Relaxed structures: amorphous W33Ni25P25B17

A learned potential made each cell by melting and quenching, and DFT then relaxed it at 0 K.

A cell of the glass, with its volume free (17 B, 25 Ni, 25 P and 33 W atoms), relaxed in r2SCAN:
100
Lattice="10.7726 0 0 0 10.7726 0 0 0 10.7726" pbc="T T T"
W 10.704 6.406 0.032
B 3.008 2.573 0.102
W 6.703 4.333 0.27
B 5.05 8.377 0.253
W 9.399 3.672 0.39
W 2.516 6.207 0.479
W 3.218 9.613 0.465
Ni 5.908 10.363 0.64
W 8.067 1.095 0.796
B 0.765 4.515 0.869
B 6.51 8.206 1.056
Ni 9.937 8.778 1.15
P 0.782 10.307 1.267
W 8.171 6.675 1.365
Ni 2.285 3.604 1.69
W 3.787 1.374 1.825
B 9.487 10.703 1.822
P 5.125 3.396 1.927
W 1.5 8.131 1.976
B 10.316 7.001 2.091
W 0.187 1.742 2.188
Ni 4.147 7.813 2.169
Ni 7.292 2.908 2.352
B 8.331 4.595 2.398
P 6.218 0.672 2.508
B 9.253 3.003 2.62
W 7.719 9.401 2.604
W 10.56 4.883 2.705
Ni 6.331 5.132 2.772
P 2.975 5.914 2.771
P 3.465 9.813 2.801
P 6.196 7.379 2.902
B 9.24 7.956 2.998
P 2.275 1.981 3.57
W 10.415 9.818 3.631
W 8.54 1.103 3.74
Ni 3.702 3.97 3.678
Ni 8.589 6.195 3.832
Ni 0.029 7.245 4.088
W 5.623 2.273 4.212
Ni 0.911 3.438 4.433
W 2.417 8.37 4.407
W 4.599 6.435 4.452
Ni 1.89 5.709 4.627
Ni 6.294 10.439 4.56
W 8.804 3.749 4.7
W 3.739 0.269 4.932
P 6.88 5.394 4.904
B 8.341 9.86 4.869
B 10.699 5.31 4.956
Ni 10.738 1.316 5.096
W 7.025 7.817 5.296
P 4.815 8.875 5.273
P 1.364 10.431 5.384
B 7.554 2.155 5.529
P 9.494 8.299 5.643
B 7.811 0.514 5.801
P 4.294 3.566 5.855
Ni 6.464 3.802 6.318
P 2.996 6.751 6.343
Ni 5.947 1.27 6.539
P 1.232 2.588 6.468
P 9.543 5.131 6.547
W 0.592 6.863 6.645
Ni 7.938 9.638 6.902
Ni 4.951 7.381 6.967
W 2.45 9.175 7.114
W 2.405 4.55 7.214
P 6.665 5.965 7.182
W 3.306 1.558 7.275
Ni 8.29 2.168 7.467
W 5.094 9.969 7.498
Ni 10.506 9.187 7.583
W 8.714 7.041 7.769
P 9.157 0.18 8.05
W 0.546 1.067 8.126
Ni 5.029 5.104 8.389
Ni 5.715 2.664 8.517
Ni 10.471 5.078 8.454
P 6.914 8.682 8.517
P 10.005 2.988 8.77
B 2.31 0.172 8.934
P 3.704 3.374 8.949
P 1.68 6.13 8.944
B 3.49 9.755 8.994
W 6.988 0.32 9.123
W 3.938 7.56 9.283
P 7.558 2.605 9.612
P 9.762 8.394 9.594
W 1.403 8.595 9.556
B 5.036 9.717 9.745
W 4.244 1.024 9.811
W 1.396 3.63 9.873
P 8.591 5.652 9.866
W 6.534 6.899 9.995
Ni 9.989 10.62 10.19
B 10.559 1.858 10.373
P 4.664 5.507 10.51
Ni 7.921 9.167 10.627
Ni 1.601 1.037 10.689

A cell of the glass, with its volume free (17 B, 25 Ni, 25 P and 33 W atoms), relaxed in r2SCAN:
100
Lattice="10.798 0 0 0 10.798 0 0 0 10.798" pbc="T T T"
P 5.174 8.745 0.007
P 3.502 1.472 0.318
P 0.357 10.177 0.985
W 5.898 1.931 1.073
W 8.404 3.145 1.062
P 1.414 3.213 1.231
Ni 10.673 1.525 1.286
W 3.948 3.803 1.311
P 5.02 6.151 1.428
W 3.408 7.922 1.479
Ni 7.151 6.874 1.573
W 9.242 8.588 1.578
W 2.105 5.667 1.797
P 10.52 6.548 1.828
B 8.218 5.209 1.861
W 8.352 0.281 2.051
Ni 0.986 8.293 2.09
P 5.843 0.135 2.612
W 6.359 4.404 2.647
W 2.926 1.686 2.7
W 10.508 4.271 2.664
P 7.055 8.859 2.654
P 9.629 2.112 3.169
B 4.847 2.675 3.217
B 1.854 3.523 3.247
W 0.148 10.506 3.347
Ni 8.894 6.505 3.353
B 2.213 7.212 3.451
P 4.343 8.545 3.541
Ni 2.462 9.544 3.595
W 7.125 2.051 3.655
W 4.29 6.02 3.762
B 3.501 3.762 3.864
Ni 0.754 2.168 4.404
W 8.627 9.123 4.468
Ni 4.872 1.02 4.57
W 1.698 5.268 4.59
B 6.397 5.828 4.738
W 0.286 7.84 4.669
P 2.469 0.666 4.839
Ni 7.953 4.541 4.888
P 10.1 5.454 4.861
W 6.12 8.035 4.982
W 9.236 0.787 5.087
W 5.528 3.625 5.174
P 6.861 0.01 5.36
B 1.56 9.687 5.377
B 3.571 4.562 5.516
W 2.976 7.758 5.559
B 10.579 9.844 5.581
W 8.281 6.869 5.957
Ni 4.977 5.977 6.247
Ni 1.133 3.578 6.44
B 9.718 8.511 6.376
W 7.608 2.344 6.506
P 10.064 2.526 6.453
W 3.353 2.352 6.607
W 0.811 0.739 6.814
Ni 9.557 4.619 6.841
P 4.812 8.933 6.785
Ni 3.121 10.367 6.779
B 1.599 6.879 7.01
Ni 0.907 8.847 7.113
W 5.482 0.695 7.187
B 4.573 4.259 7.196
Ni 2.777 5.177 7.267
B 5.521 2.852 7.382
Ni 6.415 7.528 7.591
W 6.881 4.645 7.727
Ni 10.316 6.993 7.67
P 0.719 5.239 7.89
Ni 3.778 7.301 7.976
Ni 9.328 0.998 8.217
B 8.75 3.238 8.216
P 7.476 10.657 8.225
Ni 8.858 8.937 8.338
B 10.608 10.097 8.347
P 8.325 6.543 8.422
Ni 0.007 2.972 8.507
P 2.05 2.233 8.687
P 2.003 9.943 8.72
P 5.37 6.176 8.929
Ni 4.715 9.714 8.88
W 7.096 2.168 9.312
W 4.235 3.2 9.299
B 8.227 4.129 9.614
Ni 0.666 0.625 9.655
P 5.12 0.792 9.792
W 1.702 4.443 9.947
Ni 2.989 8.488 9.952
W 0.224 8.659 10.012
Ni 6.905 7.494 10.06
P 10.097 3.973 10.29
B 8.74 8.364 10.29
Ni 3.826 5.768 10.368
P 1.753 6.783 10.432
W 7.173 10.062 10.527
P 8.991 1.131 10.574
W 6.388 4.821 10.662
W 9.021 6.076 10.739

A cell of the glass, with its volume free (17 B, 25 Ni, 25 P and 33 W atoms), relaxed in r2SCAN:
100
Lattice="10.8179 0 0 0 10.8179 0 0 0 10.8179" pbc="T T T"
P 9.041 9.157 0.156
P 10.724 5.712 0.262
B 7.609 4.383 0.419
W 8.509 6.535 0.547
P 7.135 0.016 0.686
P 4.303 10.062 0.769
P 1.05 0.063 0.951
Ni 5.366 1.236 1.006
W 4.085 7.71 1.099
Ni 1.211 4.13 1.188
W 9.395 0.664 1.296
P 1.589 7.728 1.383
P 4.621 5.389 1.572
Ni 10.712 9.216 1.743
P 10.395 2.796 1.78
W 3.676 3.203 1.884
Ni 6.386 6.786 1.918
B 7.632 5.115 1.983
W 7.859 2.952 2.239
W 9.931 5.056 2.64
W 2.629 9.639 2.661
W 2.21 5.818 2.8
P 9.018 7.543 2.806
P 5.659 2.101 2.898
P 2.674 1.329 3.068
W 0.397 0.493 3.437
Ni 9.048 9.692 3.475
P 8.758 1.024 3.584
W 5.767 4.52 3.587
W 1.259 3.305 3.69
W 4.803 7.468 3.693
W 0.528 7.618 3.675
B 7.97 4.716 3.753
B 3.378 4.179 3.857
B 3.94 5.665 4.337
Ni 9.224 3.145 4.427
B 0.595 5.479 4.449
Ni 7.369 8.025 4.401
P 4.396 9.743 4.401
W 4.136 2.412 4.805
B 6.95 5.966 4.822
W 9.208 6.205 4.903
W 6.884 1.781 4.966
P 0.76 9.596 5.036
P 7.349 10.183 4.952
Ni 2.702 0.177 5.059
Ni 2.636 8.476 5.179
P 10.814 1.894 5.343
B 3.615 6.785 5.526
W 2.449 4.907 5.775
W 9.401 9.092 5.913
Ni 10.753 4.216 6.057
Ni 7.663 4.281 6.09
W 5.247 5.253 6.238
W 5.181 8.25 6.251
B 8.375 2.431 6.446
W 0.401 7.02 6.447
Ni 1.846 1.998 6.498
W 5.04 0.092 6.568
P 3.59 3.179 6.925
W 7.651 6.931 6.873
B 2.829 0.24 7.051
B 9.278 5.341 7.077
Ni 1.353 9.583 7.131
W 7.807 0.357 7.2
W 5.89 2.807 7.444
B 9.288 3.613 7.411
B 3.509 9.341 7.483
W 2.907 7.233 7.572
W 10.115 1.595 7.658
P 1.182 5.194 7.797
P 6.532 9.269 8.13
P 1.454 0.737 8.386
Ni 5.418 6.682 8.365
W 9.033 8.838 8.418
B 3.818 10.703 8.486
Ni 3.45 1.89 8.643
W 3.55 4.697 8.716
B 5.754 4.661 8.658
P 0.827 8.103 8.68
Ni 9.95 6.339 8.831
W 7.919 4.641 8.933
P 7.543 2.007 9
B 9.871 3.311 9.046
P 7.495 6.988 9.261
W 5.671 0.524 9.386
Ni 3.958 9.023 9.545
Ni 0.738 4.377 9.63
Ni 0.314 10.109 9.612
Ni 8.791 0.31 9.662
P 3.702 6.816 9.811
W 0.332 1.87 10.292
Ni 6.07 3.163 10.267
Ni 2.786 0.394 10.39
P 2.501 3.237 10.445
B 4.262 2.222 10.516
Ni 5.729 5.668 10.512
Ni 8.688 2.744 10.627
Ni 0.01 7.831 10.612
W 6.444 8.706 10.603

A cell of the glass, with its volume free (17 B, 25 Ni, 25 P and 33 W atoms), relaxed in r2SCAN:
100
Lattice="10.7262 0 0 0 10.7262 0 0 0 10.7262" pbc="T T T"
W 4.788 3.86 0.026
B 10.7 9.721 0.033
B 8.722 6.455 0.084
W 7.031 1.963 0.477
B 9.983 0.468 0.632
B 0.383 3.461 0.647
P 3.228 5.564 0.609
Ni 0.549 7.845 0.676
W 2.372 9.904 0.71
B 6.763 10.43 0.805
Ni 4.295 1.308 0.877
W 7.356 8.15 0.886
Ni 1.637 1.822 1.125
W 7.406 4.832 1.065
Ni 3.788 7.568 1.296
Ni 5.077 9.62 1.296
W 10.186 5.359 1.496
B 9.36 7.498 1.508
W 9.312 2.505 1.722
Ni 8.387 10.622 1.915
Ni 1.777 6.11 2.11
P 5.282 3.021 2.195
P 1.381 3.837 2.335
P 2.009 8.266 2.422
P 5.556 7.234 2.465
W 0.141 10.075 2.461
P 3.067 0.594 2.578
Ni 3.483 4.366 2.642
B 8.732 8.678 2.689
Ni 5.366 0.831 2.976
B 8.77 4.452 2.967
Ni 7.263 2.996 3.222
W 7.87 6.586 3.223
Ni 5.794 5.036 3.255
W 10.627 7.592 3.378
W 3.914 9.277 3.505
W 6.619 9.253 3.52
P 7.451 0.828 3.63
Ni 1.838 2.098 3.603
P 10.459 1.349 3.751
Ni 2.765 6.935 4.225
B 8.758 3.647 4.508
W 4.838 2.89 4.633
W 9.09 9.959 4.574
W 1.463 4.569 4.709
P 3.974 5.077 4.811
W 9.682 5.508 4.897
W 5.43 6.98 4.994
P 0.711 9.509 4.993
P 3.015 1.503 5.429
B 5.249 9.129 5.396
Ni 4.786 0.276 5.498
W 8.695 1.771 5.52
B 10.295 3.477 5.506
P 0.982 6.827 5.48
B 3.616 8.3 5.516
W 6.938 4.32 5.677
P 7.785 6.728 5.787
Ni 2.563 10.042 5.954
P 6.412 1.603 6.054
W 0.756 1.753 6.077
Ni 7.07 8.711 6.196
W 9.794 8.051 6.365
W 2.94 3.631 6.664
W 3.058 6.421 6.876
P 9.763 0.127 7.15
Ni 5.331 2.93 7.268
P 8.739 3.506 7.426
Ni 8.677 5.673 7.497
W 4.483 8.825 7.49
W 0.344 4.493 7.576
W 6.039 6.445 7.593
P 0.765 6.983 7.8
W 3.443 0.965 7.948
P 7.002 9.915 7.946
P 2.041 9.81 8.125
P 4.404 4.768 8.234
W 7.659 1.466 8.315
P 1.57 2.527 8.319
Ni 10.248 1.901 8.551
Ni 10.623 9.27 8.619
W 8.067 7.812 8.708
W 6.813 4.206 8.884
P 5.349 2.054 9.232
Ni 2.15 7.9 9.213
Ni 2.468 4.413 9.394
Ni 10.294 6.426 9.567
Ni 4.249 6.596 9.628
Ni 1.27 0.563 9.68
W 5.549 10.489 9.687
W 9.265 3.825 9.974
W 8.448 10.206 10.014
P 3.003 2.21 10.136
B 0.544 4.703 10.077
P 6.444 6.43 10.079
P 4.04 8.729 10.153
B 9.047 1.597 10.269
B 9.495 8.209 10.44
B 10.706 1.971 10.638
B 1.397 6.035 10.711

A cell of the glass, with its volume free (17 B, 25 Ni, 25 P and 33 W atoms), relaxed in r2SCAN:
100
Lattice="10.8084 0 0 0 10.8084 0 0 0 10.8084" pbc="T T T"
P 3.559 9.256 0.007
P 1.047 5.131 0.179
P 5.639 3.659 0.301
P 0.05 9.833 0.329
W 5.78 6.099 0.535
Ni 3.289 7.064 0.566
W 3.384 4.348 0.726
B 7.88 10.743 0.853
W 7.165 1.994 1.025
Ni 5.38 8.631 1.001
Ni 4.242 0.199 1.121
P 2.708 1.83 1.144
P 9.317 3.004 1.137
W 9.533 5.486 1.17
Ni 7.825 7.667 1.544
W 1.73 8.851 1.59
B 8.517 9.526 1.794
Ni 0.795 0.607 1.926
P 10.591 7.491 1.904
B 4.012 5.974 2.131
W 1.578 5.935 2.425
Ni 6.419 10.386 2.444
W 8.973 0.7 2.743
W 5.532 4.289 2.814
P 7.475 5.876 2.814
B 3.289 7.474 2.836
P 3.156 3.514 3.047
Ni 3.932 9.487 3.11
W 8.39 3.675 3.153
W 5.553 7.351 3.158
B 2.09 10.35 3.171
Ni 3.075 1.289 3.333
P 6.487 1.956 3.295
P 10.558 4.776 3.623
W 9.485 8.747 3.611
B 10.747 6.869 3.923
P 0.162 10.649 3.905
P 7.111 8.997 4.146
W 1.714 8.293 4.268
Ni 1.52 3.972 4.439
W 3.567 5.641 4.376
B 8.165 1.891 4.541
Ni 8.991 5.943 4.54
B 3.894 8.013 4.5
Ni 6.556 5.822 5.01
W 6.587 0.363 5.122
P 4.276 0.867 5.283
P 5.414 3.986 5.251
W 9.688 3.235 5.43
B 4.91 6.996 5.402
W 2.001 0.018 5.54
Ni 9.403 0.593 5.526
Ni 3.35 2.926 5.542
P 1.077 2.208 5.742
P 1.022 6.771 5.912
P 9.636 9.312 6.081
B 7.784 1.941 6.275
P 8.132 6.614 6.414
W 6.256 8.251 6.423
Ni 2.359 5.232 6.6
Ni 10.168 5.596 6.622
W 3.359 7.917 6.689
W 7.647 4.22 6.843
Ni 0.847 8.817 6.781
W 5.541 2.397 6.975
W 4.841 5.483 7.169
W 4.921 10.324 7.358
B 3.096 3.682 7.497
W 7.712 10.68 7.547
Ni 0.801 3.532 7.56
Ni 8.669 8.267 7.736
W 2.551 1.562 7.802
P 2.48 9.95 7.804
Ni 9.069 2.136 8.015
Ni 1.101 6.699 8.074
W 10.394 10.615 8.115
P 9.633 4.295 8.197
B 3.092 6.523 8.428
B 6.135 4.176 8.472
W 6.999 6.46 8.617
B 6.778 8.854 8.647
P 0.559 1.899 9.034
P 10.78 8.37 8.971
Ni 4.236 3.527 9.078
P 4.419 1.155 9.167
Ni 2.23 4.835 9.178
W 4.814 7.776 9.197
Ni 2.229 8.387 9.301
Ni 6.229 2.287 9.465
W 9.827 6.272 9.534
P 7.913 0.986 9.602
B 4.021 5.718 9.761
W 7.801 4.3 9.95
Ni 10.478 3.656 10.142
W 8.688 9.271 10.124
W 5.995 10.374 10.117
W 1.952 0.219 10.292
B 6.784 8.026 10.408
W 9.901 1.105 10.742
B 7.954 6.566 10.658
